Relaxed point defects in Cu2CdGeTeS3 (Cm)

Each is one defect in a periodic cell, named by the atoms that it adds and removes. Nearby atoms may have rearranged, and its site needn't be the most stable one. Unless it was free, the lattice is the bulk crystal's, which may come from another functional.

Cu in place of one Cd atom (Cd5Cu13Ge6S18Te6, charge +1), loosely relaxed in r2SCAN:
48
Lattice="3.8807 -7.9938 -5.4292 4.1509 -7.9938 5.4243 -8.0316 -7.9938 0.0049" pbc="T T T"
S 1.88 -9.771 -4.285
S -2.137 -13.969 -4.167
Cu -1.963 -16.026 -2.968
Cd 2.022 -11.987 -2.964
Ge -2.238 -12.058 -2.914
Ge 1.853 -7.96 -2.877
S -0.109 -16.011 -1.552
S -3.971 -12.013 -1.412
S 4.074 -11.994 -1.439
S 0.09 -7.998 -1.429
Te 3.977 -7.986 -1.424
Te -0.201 -20.008 -1.268
Te 3.753 -15.997 -1.314
Te -0.225 -12.003 -1.312
Te -4.212 -8.014 -1.315
Te -0.213 -3.982 -1.282
Cu -0.008 -17.735 -0.069
Cu -0.014 -14.263 -0.051
Cu 4.011 -10.155 -0.06
Cu 0.058 -22.237 0.048
Cu 4.035 -18.212 -0.001
Cu -4.007 -13.825 -0.02
Cu 4.021 -13.785 -0.021
Cu -4.063 -10.228 0.03
Cu 0.005 -9.788 -0.01
Cu 0.016 -6.213 0.002
Cu -4.065 -5.823 0.046
Cu 0.058 -1.772 0.048
S 1.99 -18.232 1.095
S -2.025 -17.786 1.126
S -2.01 -14.189 1.121
S 6.023 -14.179 1.105
S 1.991 -13.79 1.12
S 2.011 -10.168 1.101
S -2.021 -9.799 1.123
S -2.016 -6.195 1.11
S 2.01 -5.747 1.128
S -6 -10.026 1.234
Cd 2.185 -16.016 2.448
Cd -1.868 -19.979 2.472
Ge -2.081 -15.989 2.528
Cd -1.857 -11.986 2.488
Ge 1.918 -11.97 2.527
Ge -2.168 -7.988 2.526
Cd 2.136 -7.965 2.473
Ge 1.949 -3.916 2.536
S -3.822 -16.005 3.996
S 0.192 -12.031 4.022

Cu in place of one Cd atom (Cd5Cu13Ge6S18Te6, atomic moments summing to 0.9 μB), loosely relaxed in r2SCAN:
48
Lattice="3.8807 -7.9938 -5.4292 4.1509 -7.9938 5.4243 -8.0316 -7.9938 0.0049" pbc="T T T"
S 1.876 -9.771 -4.291
S -2.138 -13.966 -4.176
Cu -1.968 -16.016 -2.967
Cd 2.025 -11.985 -2.963
Ge -2.234 -12.062 -2.913
Ge 1.858 -7.965 -2.877
S -0.106 -16.009 -1.557
S -3.967 -12 -1.421
S 4.079 -11.989 -1.442
S 0.091 -7.997 -1.438
Te 3.971 -7.981 -1.425
Te -0.202 -20.005 -1.285
Te 3.754 -15.996 -1.321
Te -0.22 -11.999 -1.312
Te -4.217 -8.003 -1.328
Te -0.21 -3.978 -1.292
Cu -0.01 -17.736 -0.067
Cu -0.012 -14.26 -0.055
Cu 4.008 -10.145 -0.055
Cu 0.064 -22.225 0.042
Cu 4.034 -18.208 -0.001
Cu -4.018 -13.817 -0.025
Cu 4.018 -13.784 -0.02
Cu -4.063 -10.207 0.018
Cu 0.001 -9.783 -0.008
Cu 0.014 -6.207 -0.002
Cu -4.069 -5.818 0.04
Cu 0.058 -1.766 0.048
S 1.989 -18.235 1.095
S -2.025 -17.782 1.12
S -2.012 -14.182 1.116
S 6.024 -14.179 1.105
S 1.988 -13.786 1.112
S 2.009 -10.165 1.102
S -2.029 -9.793 1.119
S -2.019 -6.194 1.112
S 2.004 -5.743 1.119
S -6.001 -10.024 1.233
Cd 2.189 -16.016 2.441
Cd -1.863 -19.979 2.469
Ge -2.085 -15.984 2.52
Cd -1.861 -11.979 2.483
Ge 1.92 -11.971 2.524
Ge -2.168 -7.987 2.527
Cd 2.138 -7.957 2.466
Ge 1.95 -3.914 2.528
S -3.822 -16 3.988
S 0.19 -12.024 4.013
